Relaxed structures: Bi(0001) on Sn-ended Ti2SnC(0001) (211 MAX structure)

The metal film is strained to fit the substrate, and the learned potential PET-MAD placed it. DFT then relaxed the substrate's upper half and the film's two nearest planes, with the rest of the film rigid.

The substrate's slab alone (26 C, 26 Sn and 52 Ti atoms), relaxed in r2SCAN+rVV10:
104
Lattice="-3.1561 10.9331 0 -7.8903 -8.1998 0 0 0 36.0677" pbc="T T F"
Ti -7.89 -6.377 5.5
Ti -6.312 -3.644 5.5
Ti -7.89 -0.911 5.5
Ti -4.734 -0.911 5.5
Ti -1.578 -0.911 5.5
Ti -9.468 1.822 5.5
Ti -6.312 1.822 5.5
Ti -3.156 1.822 5.5
Ti -7.89 4.556 5.5
Ti -4.734 4.556 5.5
Ti -1.578 4.556 5.5
Ti -6.312 7.289 5.5
Ti -3.156 7.289 5.5
C -6.312 -5.466 6.545
C -7.89 -2.733 6.545
C -4.734 -2.733 6.545
C -9.468 0 6.545
C -6.312 0 6.545
C -3.156 0 6.545
C 0 0 6.545
C -7.89 2.733 6.545
C -4.734 2.733 6.545
C -1.578 2.733 6.545
C -6.312 5.467 6.545
C -3.156 5.467 6.545
C -4.734 8.2 6.545
Ti -7.89 -4.555 7.696
Ti -4.734 -4.555 7.696
Ti -9.468 -1.822 7.696
Ti -6.312 -1.822 7.696
Ti -3.156 -1.822 7.696
Ti -7.89 0.912 7.696
Ti -4.734 0.912 7.696
Ti -1.578 0.911 7.696
Ti -9.468 3.645 7.696
Ti -6.312 3.645 7.696
Ti -3.156 3.645 7.696
Ti -4.734 6.378 7.696
Ti -3.156 9.111 7.696
Sn -7.89 -6.378 10.012
Sn -6.312 -3.644 10.012
Sn -7.89 -0.911 10.012
Sn -4.734 -0.911 10.012
Sn -1.578 -0.911 10.012
Sn -9.468 1.822 10.012
Sn -6.312 1.822 10.012
Sn -3.156 1.822 10.012
Sn -7.89 4.555 10.012
Sn -4.734 4.556 10.012
Sn -1.578 4.556 10.012
Sn -6.312 7.289 10.012
Sn -3.156 7.289 10.012
Ti -7.89 -4.556 12.323
Ti -4.734 -4.555 12.323
Ti -9.468 -1.822 12.323
Ti -6.312 -1.822 12.323
Ti -3.156 -1.822 12.323
Ti -7.89 0.911 12.323
Ti -4.734 0.911 12.323
Ti -1.578 0.911 12.323
Ti -9.468 3.644 12.323
Ti -6.312 3.644 12.323
Ti -3.156 3.644 12.323
Ti -4.734 6.378 12.323
Ti -3.156 9.111 12.323
C -6.313 -5.467 13.44
C -7.891 -2.733 13.44
C -4.734 -2.733 13.44
C -9.469 0 13.44
C -6.313 0 13.44
C -3.156 0 13.44
C 0 0 13.44
C -7.891 2.733 13.44
C -4.734 2.733 13.44
C -1.578 2.733 13.44
C -6.312 5.467 13.44
C -3.156 5.467 13.44
C -4.734 8.2 13.44
Ti -7.89 -6.378 14.539
Ti -6.312 -3.644 14.539
Ti -7.89 -0.911 14.539
Ti -4.734 -0.911 14.539
Ti -1.578 -0.911 14.539
Ti -9.468 1.822 14.539
Ti -6.312 1.822 14.539
Ti -3.156 1.822 14.539
Ti -7.89 4.556 14.539
Ti -4.734 4.556 14.539
Ti -1.578 4.556 14.539
Ti -6.312 7.289 14.539
Ti -3.156 7.289 14.539
Sn -7.885 -4.552 17.037
Sn -4.729 -4.552 17.037
Sn -9.463 -1.819 17.037
Sn -6.307 -1.819 17.037
Sn -3.151 -1.819 17.037
Sn -7.885 0.914 17.037
Sn -4.729 0.914 17.037
Sn -1.573 0.914 17.037
Sn -9.463 3.647 17.037
Sn -6.307 3.647 17.037
Sn -3.151 3.647 17.037
Sn -4.729 6.381 17.037
Sn -3.151 9.114 17.037

The strained film alone (42 Bi atoms), relaxed in r2SCAN+rVV10:
42
Lattice="-3.1561 10.9331 0 -7.8903 -8.1998 0 0 0 36.0677" pbc="T T F"
Bi -8.877 -4.194 18.826
Bi -4.594 -3.804 18.826
Bi -7.074 -0.29 18.826
Bi -2.79 0.101 18.826
Bi -9.554 3.225 18.826
Bi -5.27 3.615 18.826
Bi -3.467 7.52 18.826
Bi -6.848 -2.763 20.533
Bi -2.565 -2.372 20.533
Bi -9.328 0.752 20.533
Bi -5.045 1.142 20.533
Bi -0.762 1.533 20.533
Bi -7.525 4.656 20.533
Bi -3.241 5.047 20.533
Bi -6.614 -5.238 23.307
Bi -9.094 -1.724 23.307
Bi -4.81 -1.333 23.307
Bi -7.29 2.181 23.307
Bi -3.007 2.571 23.307
Bi -5.487 6.085 23.307
Bi -3.683 9.99 23.307
Bi -8.868 -4.197 24.92
Bi -4.585 -3.806 24.92
Bi -7.065 -0.292 24.92
Bi -2.782 0.098 24.92
Bi -9.545 3.222 24.92
Bi -5.261 3.612 24.92
Bi -3.458 7.517 24.92
Bi -6.839 -2.765 27.318
Bi -2.556 -2.375 27.318
Bi -9.319 0.749 27.318
Bi -5.036 1.14 27.318
Bi -0.753 1.53 27.318
Bi -7.516 4.654 27.318
Bi -3.232 5.044 27.318
Bi -6.614 -5.238 28.931
Bi -9.094 -1.724 28.931
Bi -4.81 -1.333 28.931
Bi -7.29 2.181 28.931
Bi -3.007 2.571 28.931
Bi -5.487 6.085 28.931
Bi -3.683 9.99 28.931
